Relaxed point defects in Ag2HgGeSe2S2 (C2)

Each is one defect in a periodic cell, named by the atoms that it adds and removes. Nearby atoms may have rearranged, and its site needn't be the most stable one. Unless it was free, the lattice is the bulk crystal's, which may come from another functional.

Ga in place of one Ge atom (Ag12GaGe5Hg6S12Se12, charge +1), relaxed in r2SCAN+rVV10:
48
Lattice="3.9668 -8.5301 5.2392 3.9668 8.5301 5.2392 -5.0442 0 10.3666" pbc="T T T"
S 0.525 -1.302 1.889
Ag 1.563 2.993 3.626
Ag 1.529 -2.697 3.666
Se -0.435 1.279 4.31
Hg 3.951 -0.379 5.26
Hg 3.967 5.385 5.294
Hg 4.066 -5.969 5.393
Se 1.8 -1.592 6.041
Se 1.838 4.023 6.074
Ag -0.01 0.261 6.677
S -2.005 -1.282 7.077
S 4.465 1.475 7.138
S 4.498 -4.145 7.166
Ga 2.694 -2.962 7.849
Ge 2.706 8.35 7.845
Ge 2.71 2.662 7.851
S 0.907 -4.168 8.526
S 0.973 1.454 8.575
Ag -0.906 3.049 8.734
Ag -1.008 -2.646 8.869
Ag 5.442 0.183 8.989
Se -2.884 1.294 9.473
Se 3.572 4.064 9.592
Se 3.584 -1.6 9.658
Hg 1.338 -5.973 10.323
Hg 1.465 -0.383 10.52
Hg 1.46 5.401 10.466
Se -0.676 4.043 11.232
Se -0.736 -1.604 11.288
Se 5.845 1.247 11.349
Ag -2.581 0.305 11.864
Ag 3.917 -2.73 12.017
Ag 3.907 3.007 12.004
S 1.892 -4.163 12.291
S 1.932 1.5 12.315
Ge 0.171 -2.968 13.045
Ge 0.188 2.7 13.031
Ge 0.184 8.385 13.028
S -1.533 1.473 13.748
S -1.542 -4.185 13.769
S 4.909 -1.331 13.798
Ag 2.966 0.254 14.163
Se 1.082 -1.597 14.787
Se 1.049 4.082 14.79
Se 3.243 1.26 16.559
Ag 1.426 -2.677 17.188
Ag 1.318 3.068 17.25
S 2.404 -1.318 18.987

Ga in place of one Ge atom (Ag12GaGe5Hg6S12Se12, atomic moments summing to 0.8 μB), relaxed in r2SCAN+rVV10:
48
Lattice="3.9668 -8.5301 5.2392 3.9668 8.5301 5.2392 -5.0442 0 10.3666" pbc="T T T"
S 0.498 -1.311 1.856
Ag 1.576 -2.635 3.632
Ag 1.554 3.055 3.69
Se -0.425 1.279 4.302
Hg 3.944 -0.416 5.233
Hg 3.938 5.35 5.245
Hg 4.08 -5.991 5.393
Se 1.8 -1.617 6.05
Se 1.807 4.067 6.113
Ag -0.016 0.25 6.675
S -2.02 -1.292 7.047
S 4.514 -4.155 7.14
S 4.45 1.488 7.093
Ga 2.697 -3.005 7.839
Ge 2.7 2.659 7.832
Ge 2.702 8.363 7.833
S 0.897 -4.18 8.531
S 0.957 1.479 8.566
Ag -0.926 3.109 8.821
Ag -0.998 -2.606 8.854
Ag 5.437 0.238 8.965
Se -2.874 1.272 9.467
Se 3.595 4.086 9.533
Se 3.593 -1.599 9.61
Hg 1.337 -5.992 10.313
Hg 1.459 -0.404 10.467
Hg 1.474 5.345 10.46
Se -0.733 -1.606 11.291
Se 5.834 1.263 11.346
Se -0.693 4.086 11.278
Ag -2.607 0.291 11.881
Ag 3.885 3.062 11.945
Ag 3.861 -2.634 12.012
S 1.91 -4.182 12.271
S 1.924 1.511 12.279
Ge 0.177 -3 13.015
Ge 0.179 2.682 13.019
Ge 0.177 8.378 13.017
S -1.552 1.489 13.75
S -1.54 -4.198 13.762
S 4.922 -1.328 13.809
Ag 3.004 0.292 14.121
Se 1.088 -1.58 14.715
Se 1.047 4.094 14.752
Se 3.231 1.253 16.55
Ag 1.37 -2.582 17.14
Ag 1.308 3.102 17.202
S 2.388 -1.31 18.981

Ga in place of one Ge atom (Ag32GaGe15Hg16S32Se32, charge -1), relaxed in r2SCAN+rVV10:
128
Lattice="5.0442 11.3735 -10.3666 -5.0442 11.3735 10.3666 15.4998 0 -5.0714" pbc="T T T"
S 17.525 10.024 -12.158
Ag 15.609 11.612 -11.79
Se 13.668 9.767 -11.178
Hg 17.883 13.949 -10.415
Hg 18.007 8.203 -10.273
Hg 11.528 11.04 -10.316
Se 15.884 6.918 -9.401
Se 9.394 9.763 -9.449
Se 15.859 12.605 -9.379
Ag 13.964 8.779 -8.76
Ag 7.457 11.61 -8.836
Ag 13.938 14.489 -8.806
S 5.54 10.024 -8.466
S 12.028 7.19 -8.446
S 12.03 12.876 -8.43
Ge 3.783 11.218 -7.775
Ge 10.276 8.361 -7.724
Ge 16.759 11.206 -7.672
Ge 10.271 14.043 -7.713
Ge 16.745 16.896 -7.657
S 8.533 7.178 -6.995
S 8.524 12.858 -7.001
S 15.052 4.335 -6.923
S 15.034 10.017 -6.927
S 14.986 15.718 -6.948
Ag 13.131 5.936 -6.636
Ag 6.623 8.772 -6.641
Ag 13.099 11.589 -6.618
Ag 6.604 14.43 -6.588
Ag 13.069 17.315 -6.603
Se 4.657 6.936 -6.063
Se 11.163 4.095 -6.041
Se 11.146 9.769 -6.004
Se 4.605 12.636 -6.048
Se 11.133 15.463 -5.994
Hg 8.968 16.717 -5.166
Hg 9.054 5.341 -5.092
Hg 9.009 11.012 -5.134
Hg 15.491 13.867 -5.091
Hg 15.475 8.102 -5.047
Se 6.886 4.091 -4.262
Se 13.418 1.259 -4.211
Se 13.355 6.892 -4.222
Se 6.866 9.779 -4.238
Se 13.361 12.608 -4.205
Se 6.856 15.475 -4.214
Se 13.362 18.311 -4.197
Ag 11.423 3.047 -3.666
Ag 4.948 5.94 -3.655
Ag 4.923 11.653 -3.66
Ag 11.498 8.729 -3.605
Ag 11.428 14.454 -3.593
Ag 4.885 17.317 -3.618
Ag 11.399 20.148 -3.618
S 9.493 1.481 -3.26
S 3.031 4.343 -3.309
S 3.016 10.038 -3.325
S 9.499 12.87 -3.253
S 2.966 15.712 -3.334
S 9.488 18.554 -3.263
S 9.518 7.194 -3.237
Ge 1.271 5.521 -2.602
Ge 7.749 2.668 -2.546
Ge 7.757 8.361 -2.532
Ge 14.237 11.193 -2.483
Ge 7.755 14.05 -2.524
Ge 14.236 16.895 -2.482
Ge 7.744 19.735 -2.534
S 5.986 1.504 -1.832
S 12.397 4.339 -1.822
S 6.006 7.185 -1.813
S 12.483 10.033 -1.761
S 5.996 12.875 -1.816
S 12.49 15.713 -1.764
S 5.994 18.562 -1.808
Ag 4.135 8.841 -1.49
Ag 4.085 14.488 -1.527
Ag 4.057 20.149 -1.502
Ag 4.08 3.118 -1.448
Ag 10.6 6.012 -1.361
Ag 10.598 11.661 -1.413
Ag 10.553 17.291 -1.444
Se 2.161 1.231 -0.88
Se 2.166 6.981 -0.936
Se 2.145 12.633 -0.899
Se 2.134 18.292 -0.858
Se 8.637 4.101 -0.849
Se 8.64 9.792 -0.832
Se 8.633 15.447 -0.795
Hg 0.013 19.577 0.016
Hg 6.49 5.3 0.055
Hg 6.485 11.018 0.051
Hg 6.49 16.721 0.058
Hg 0.139 2.574 0.16
Se 4.333 9.79 0.939
Se 4.343 15.45 0.908
Se 4.339 4.105 0.959
Se 10.805 6.981 1.042
Se 10.829 12.631 1.006
Ag 2.373 6.015 1.467
Ag 2.373 11.655 1.516
Ag 8.842 8.846 1.597
Ag 8.887 14.48 1.641
Ag 2.419 17.293 1.553
S 0.58 4.339 1.932
S 6.971 7.188 1.921
S 0.49 10.03 1.869
S 6.974 12.87 1.923
S 0.484 15.713 1.872
Ga -1.261 5.473 2.591
Ge 5.218 8.361 2.64
Ge 5.218 14.047 2.633
S 3.457 7.194 3.344
S 9.959 10.038 3.435
S 3.469 12.87 3.357
Ag 1.477 8.729 3.715
Ag 1.546 14.459 3.704
Ag 8.053 11.654 3.767
Se -0.383 6.895 4.332
Se 6.106 9.781 4.346
Se -0.387 12.608 4.311
Hg -2.505 8.101 5.152
Hg 3.959 11.011 5.235
Hg -2.516 13.866 5.2
Se 1.825 9.768 6.114
Ag -0.131 11.588 6.724
S -2.062 10.014 7.035
Ge -3.785 11.205 7.78

Pd in place of one Ag atom (Ag11Ge6Hg6PdS12Se12, charge +1), loosely relaxed in r2SCAN+rVV10:
48
Lattice="3.9668 -8.5301 5.2392 3.9668 8.5301 5.2392 -5.0442 0 10.3666" pbc="T T T"
S 0.455 -1.318 1.691
Ag 1.525 -2.305 3.641
Ag 1.573 2.636 3.611
Se -0.44 1.084 4.336
Se 1.825 4.001 5.929
Se 1.892 -1.561 6.123
Ag -0.101 0.191 6.861
S -2.049 -1.349 7.147
S 4.503 1.55 7.078
S 4.494 -4.208 7.239
Ge 2.727 2.72 7.749
Ge 2.704 -3.032 7.849
S 0.895 -4.161 8.517
S 0.979 1.592 8.559
Ag -1.127 2.99 8.92
Ag -0.92 -2.475 9.048
Ag 5.378 0.223 8.965
Se 3.617 4.244 9.393
Se 3.515 -1.616 9.594
Se -2.883 1.126 9.805
Hg 1.389 -6.046 10.31
Hg 1.381 -0.324 10.419
Hg 1.476 5.456 10.358
Se -0.636 4.133 11.242
Se 5.794 1.342 11.296
Se -0.768 -1.494 11.435
Ag 3.884 3.245 11.778
Ag 3.858 -2.802 11.935
S 2.083 1.528 12.227
S 1.859 -4.263 12.296
Pd -2.835 0.14 12.268
Ge 0.321 2.7 12.887
Ge 6.61 -0.142 12.959
Ge 0.177 -3.007 13.051
Ge 0.181 8.368 13.135
S -1.39 1.396 13.551
S 4.87 -1.345 13.656
S -1.619 -4.093 13.802
Ag 3.048 0.345 14.18
Se 1.172 -1.601 14.725
Se 1.124 4.055 14.691
Hg -1.117 5.22 15.346
Hg -1.043 -5.911 15.618
Hg -0.927 -0.404 15.7
Se 3.278 1.264 16.646
Ag 1.357 -2.631 17.131
Ag 1.388 3.171 17.166
S 2.337 -1.315 18.984

Pd in place of one Ag atom (Ag11Ge6Hg6PdS12Se12, charge +3), loosely relaxed in r2SCAN+rVV10:
48
Lattice="3.9668 -8.5301 5.2392 3.9668 8.5301 5.2392 -5.0442 0 10.3666" pbc="T T T"
S 0.479 -1.304 1.698
Ag 1.471 -2.437 3.575
Ag 1.638 2.579 3.585
Se -0.421 1.132 4.364
Hg 3.975 -5.863 5.261
Hg 4.093 -0.371 5.452
Se 1.828 3.996 5.873
Se 1.877 -1.617 6.094
Ag -0.051 0.138 6.837
S 4.504 1.594 7.11
S -2.047 -1.312 7.178
S 4.488 -4.225 7.287
Ge 2.675 8.435 7.747
Ge 2.711 2.755 7.753
Ge 2.698 -3.014 7.861
S 0.922 -4.198 8.545
S 0.915 1.664 8.513
Ag -0.946 -2.652 8.931
Ag -1.193 3.098 8.93
Ag 5.3 0.178 8.965
Se 3.599 4.226 9.465
Se 3.466 -1.623 9.654
Se -2.883 1.202 9.824
Hg 1.352 -0.198 10.326
Hg 1.419 -6.03 10.383
Hg 1.48 5.491 10.397
Se -0.8 -1.496 11.305
Se 5.808 1.337 11.267
Se -0.635 4.159 11.259
Ag 3.922 3.164 11.854
Ag 3.919 -2.829 11.968
Pd -2.672 0.04 12.144
S 2.07 1.52 12.225
S 1.837 -4.158 12.304
Ge 0.318 2.705 12.885
Ge 0.161 -2.902 13.096
Ge 0.183 8.412 13.132
S -1.366 1.338 13.538
S 4.916 -1.332 13.654
S -1.603 -4.075 13.772
Ag 3.009 0.263 14.132
Se 1.072 4.04 14.712
Se 1.146 -1.571 14.824
Hg -1.128 5.307 15.352
Se 3.297 1.245 16.598
Ag 1.461 3.14 17.15
Ag 1.327 -2.679 17.238
S 2.332 -1.251 18.978

Pd in place of one Ag atom (Ag11Ge6Hg6PdS12Se12, charge -1), loosely relaxed in r2SCAN+rVV10:
48
Lattice="3.9668 -8.5301 5.2392 3.9668 8.5301 5.2392 -5.0442 0 10.3666" pbc="T T T"
S 0.617 -1.168 1.92
Ag 1.62 -2.753 3.542
Ag 1.512 2.988 3.718
Se -0.479 1.26 4.371
Se 1.853 -1.67 6.019
Se 1.911 4.1 6.076
Ag -0.022 0.118 6.721
S -2.03 -1.412 7.018
S 4.499 1.52 7.096
S 4.457 -4.12 7.201
Ge 2.675 -2.971 7.85
Ge 2.73 2.671 7.812
Ge 2.688 8.352 7.863
S 0.95 1.538 8.509
S 0.884 -4.102 8.562
Ag -0.864 3.277 8.753
Ag -0.934 -2.375 9.04
Ag 5.532 0.261 8.959
Se -2.656 1.207 9.37
Se 3.469 -1.474 9.54
Se 3.569 4.1 9.537
Hg 1.32 -6.016 10.425
Hg 1.257 -0.377 10.445
Hg 1.384 5.262 10.462
Se -0.778 4.029 11.292
Se 5.822 1.268 11.382
Se -0.876 -1.49 11.476
Pd -2.758 0.549 11.767
Ag 3.93 -2.605 11.869
Ag 3.881 3.098 11.965
S 1.901 -4.105 12.191
S 1.919 1.526 12.257
Ge 0.148 2.652 13.038
Ge 0.228 8.36 12.998
Ge 0.135 -3.025 13.054
S -1.615 1.426 13.652
S 4.917 -1.394 13.784
S -1.466 -4.334 13.855
Ag 2.968 0.205 14.053
Se 1.107 4.114 14.705
Se 1.095 -1.633 14.766
Hg -1.065 -0.308 15.561
Hg -0.923 5.423 15.783
Hg -0.782 -6.274 15.936
Se 3.197 1.177 16.513
Ag 1.375 -2.551 17.224
Ag 1.372 3.192 17.151
S 2.459 -1.305 19.053

Pd in place of one Ag atom (Ag11Ge6Hg6PdS12Se12, atomic moments summing to 0.8 μB), loosely relaxed in r2SCAN+rVV10:
48
Lattice="3.9668 -8.5301 5.2392 3.9668 8.5301 5.2392 -5.0442 0 10.3666" pbc="T T T"
S 0.432 -1.333 1.758
Ag 1.548 2.688 3.544
Ag 1.667 -2.334 3.637
Se -0.449 1.123 4.337
Se 1.826 3.961 5.941
Se 1.882 -1.561 6.131
Ag -0.1 0.209 6.843
S -2.054 -1.349 7.097
S 4.496 1.53 7.12
S 4.464 -4.199 7.192
Ge 2.712 2.702 7.781
Ge 2.638 8.359 7.762
Ge 2.695 -3.017 7.855
S 0.891 -4.147 8.528
S 0.958 1.586 8.58
Ag -1.181 2.975 8.91
Ag -0.904 -2.423 9.027
Ag 5.425 0.242 9.015
Se 3.618 4.237 9.386
Se 3.517 -1.593 9.591
Se -2.882 1.065 9.722
Hg 1.389 -6.038 10.355
Hg 1.357 -0.342 10.426
Hg 1.466 5.393 10.374
Se -0.656 4.106 11.256
Se -0.794 -1.489 11.445
Se 5.778 1.342 11.356
Ag 3.856 3.279 11.791
Ag 3.933 -2.777 11.922
S 2.052 1.556 12.229
S 1.891 -4.223 12.271
Pd -2.793 0.15 12.318
Ge 0.286 2.702 12.946
Ge 0.176 -3.018 13.036
Ge 0.173 8.363 13.084
S 4.852 -1.348 13.708
S -1.396 1.414 13.669
S -1.583 -4.158 13.796
Ag 3.009 0.337 14.142
Se 1.163 -1.617 14.719
Se 1.117 4.119 14.694
Hg -1.116 5.276 15.452
Hg -1.014 -6.019 15.627
Hg -0.932 -0.393 15.703
Se 3.249 1.255 16.606
Ag 1.342 -2.639 17.133
Ag 1.354 3.17 17.141
S 2.336 -1.324 18.965

Pd in place of one Ag atom (Ag11Ge6Hg6PdS12Se12, charge +2, atomic moments summing to 0.8 μB), loosely relaxed in r2SCAN+rVV10:
48
Lattice="3.9668 -8.5301 5.2392 3.9668 8.5301 5.2392 -5.0442 0 10.3666" pbc="T T T"
S 0.475 -1.31 1.699
Ag 1.502 -2.336 3.639
Ag 1.603 2.507 3.61
Se -0.453 1.077 4.371
Hg 3.985 -5.882 5.271
Se 1.829 3.966 5.873
Se 1.886 -1.576 6.133
Ag -0.099 0.157 6.898
S -2.07 -1.336 7.145
S 4.513 1.575 7.113
S 4.488 -4.235 7.297
Ge 2.72 2.736 7.749
Ge 2.695 -3.034 7.865
S 0.888 -4.175 8.532
S 0.95 1.634 8.549
Ag -1.171 3.03 8.904
Ag -0.948 -2.551 8.98
Ag 5.327 0.191 8.988
Se 3.599 4.252 9.409
Se 3.48 -1.628 9.636
Se -2.894 1.163 9.804
Hg 1.388 -6.03 10.333
Hg 1.377 -0.251 10.403
Hg 1.456 5.462 10.355
Se -0.646 4.134 11.244
Se 5.796 1.348 11.29
Se -0.795 -1.497 11.366
Ag 3.895 3.237 11.79
Ag 3.907 -2.858 11.944
Pd -2.695 0.061 12.222
S 2.089 1.532 12.236
S 1.823 -4.193 12.299
Ge 0.328 2.708 12.881
Ge 6.625 -0.123 12.966
Ge 0.154 -2.945 13.105
Ge 0.168 8.391 13.125
S 4.89 -1.349 13.635
S -1.347 1.352 13.563
S -1.626 -4.075 13.808
Ag 3.051 0.306 14.165
Se 1.092 4.048 14.704
Se 1.164 -1.577 14.779
Hg -1.127 5.279 15.351
Hg -0.916 -0.399 15.811
Se 3.276 1.269 16.624
Ag 1.329 -2.672 17.182
Ag 1.42 3.174 17.169
S 2.322 -1.283 18.976

One interstitial H atom (Ag12Ge6HHg6S12Se12, charge +1), loosely relaxed in r2SCAN+rVV10:
49
Lattice="3.9668 -8.5301 5.2392 3.9668 8.5301 5.2392 -5.0442 0 10.3666" pbc="T T T"
S 0.48 -1.357 1.821
Ag 1.538 -2.573 3.677
Ag 1.715 3.277 3.75
Se -0.293 1.316 4.192
Hg 3.812 -0.29 5.313
Hg 3.871 5.249 5.264
Se 1.692 -1.628 6.117
Se 1.735 4.092 6.228
Ag -0.18 0.407 6.63
S 4.27 -4.337 7.137
S -1.963 -1.357 7.062
S 4.5 1.535 7.064
Ge 2.716 8.332 7.834
Ge 2.562 -2.95 7.884
Ge 2.727 2.635 7.856
Ag -0.956 2.812 8.512
S 0.917 -4.212 8.617
S 1.053 1.361 8.564
Ag 5.574 0.291 8.896
Ag -0.927 -2.521 8.977
Se 3.639 -1.59 9.506
Se -2.902 1.225 9.511
Se 3.671 4.028 9.549
Hg 1.544 -6.114 10.485
Hg 1.533 5.272 10.486
Hg 1.542 -0.374 10.589
Se -0.571 3.762 11.099
Se -0.667 -1.564 11.389
Se 5.691 1.182 11.376
Ag -2.647 0.252 11.943
Ag 3.82 -2.41 11.985
Ag 3.816 3.113 11.988
S 1.954 -4.107 12.265
S 2.025 1.415 12.472
Ge 0.23 2.609 13.046
Ge 0.239 8.321 13.03
Ge 0.15 -3.071 13.053
S -1.627 -4.242 13.713
S -1.576 1.516 13.759
S 4.98 -1.379 13.882
Ag 2.898 -0.008 14.304
Se 1.018 4.181 14.658
Se 0.888 -1.688 14.88
Hg -1.264 -6.281 15.335
Se 3.34 1.244 16.575
H -0.126 -3.325 16.839
Ag 2.171 -2.634 16.922
Ag 1.385 3.114 16.999
S 2.417 -1.358 18.964

One interstitial H atom (Ag12Ge6HHg6S12Se12, charge -1), loosely relaxed in r2SCAN+rVV10:
49
Lattice="3.9668 -8.5301 5.2392 3.9668 8.5301 5.2392 -5.0442 0 10.3666" pbc="T T T"
S 0.511 -1.265 1.828
Ag 1.701 2.844 3.435
Ag 1.579 -2.327 3.768
Se -0.522 1.33 4.29
Hg 3.951 -5.939 5.26
Hg 3.988 5.293 5.292
Hg 3.868 -0.71 5.393
Se 1.824 4.016 5.984
Se 1.79 -1.856 6.255
Ag 0.162 0.121 6.534
S -2.035 -1.247 7.009
S 4.425 1.503 7.046
S 4.521 -4.135 7.108
Ge 2.681 2.674 7.777
Ge 2.7 8.383 7.82
S 0.796 -4.206 8.533
S 0.891 1.549 8.476
Ge 2.958 -3.549 8.608
Ag -0.951 3.241 8.805
Ag -0.935 -2.397 8.885
Ag 5.569 0.354 8.891
Se -2.914 1.336 9.436
Se 3.582 4.213 9.375
Se 3.515 -1.416 9.533
H 3.399 -4.449 9.813
Hg 1.104 -6.101 10.251
Hg 1.324 -0.285 10.393
Hg 1.47 5.338 10.481
Se -0.766 -1.542 11.333
Se 5.784 1.28 11.337
Se -0.707 4.094 11.295
Ag 3.879 3.247 11.74
Ag 3.924 -2.546 11.88
Ag -2.672 0.46 11.89
S 1.894 -4.158 12.18
S 2.003 1.591 12.237
Ge 0.188 -3.005 12.986
Ge 0.219 2.685 13.008
Ge 0.155 8.362 13.042
S -1.605 -4.116 13.707
S 4.929 -1.34 13.78
S -1.383 1.38 13.793
Ag 3.034 0.291 14.063
Se 1.076 -1.558 14.676
Se 1.111 4.164 14.676
Se 3.08 1.16 16.587
Ag 1.369 -2.488 17.105
Ag 1.247 3.191 17.117
S 2.391 -1.347 19.036

One interstitial H atom (Ag12Ge6HHg6S12Se12, atomic moments summing to 0.7 μB), loosely relaxed in r2SCAN+rVV10:
49
Lattice="3.9668 -8.5301 5.2392 3.9668 8.5301 5.2392 -5.0442 0 10.3666" pbc="T T T"
S 0.502 -1.282 1.831
Ag 1.696 2.933 3.208
Ag 1.534 -2.277 3.828
Se -0.519 1.38 4.201
Hg 3.892 -5.959 5.237
Hg 4.01 5.284 5.309
Hg 3.895 -0.509 5.393
Se 1.842 3.975 5.946
Se 1.79 -1.648 6.246
Ag 0.082 0.295 6.484
S 4.369 -4.012 7.033
S -1.992 -1.229 7.029
S 4.476 1.54 7.062
Ge 2.702 2.69 7.762
Ge 2.677 8.37 7.799
S 0.817 -4.146 8.543
S 0.969 1.447 8.471
Ag -0.881 3.071 8.643
Ge 2.982 -3.582 8.746
Ag 5.594 0.269 8.839
Ag -0.947 -2.374 8.942
Se -2.944 1.36 9.436
Se 3.587 4.199 9.4
Se 3.538 -1.436 9.611
H 3.403 -4.498 9.9
Hg 1.064 -6.097 10.218
Hg 1.49 5.375 10.505
Hg 1.354 -0.351 10.551
Se -0.667 4.007 11.173
Se 5.758 1.225 11.295
Se -0.809 -1.529 11.393
Ag 3.949 3.218 11.766
Ag -2.712 0.467 11.881
Ag 3.927 -2.659 11.96
S 1.829 -4.165 12.213
S 2.016 1.599 12.248
Ge 0.142 -2.993 13.048
Ge 0.226 2.7 12.988
Ge 0.164 8.369 13.036
S -1.68 -4.084 13.749
S 4.928 -1.351 13.794
S -1.432 1.445 13.766
Ag 2.988 0.213 14.041
Se 1.126 4.162 14.659
Se 1.039 -1.579 14.762
Se 3.087 1.142 16.561
Ag 1.477 -2.67 17.131
Ag 1.342 3.192 17.094
S 2.426 -1.381 19.018
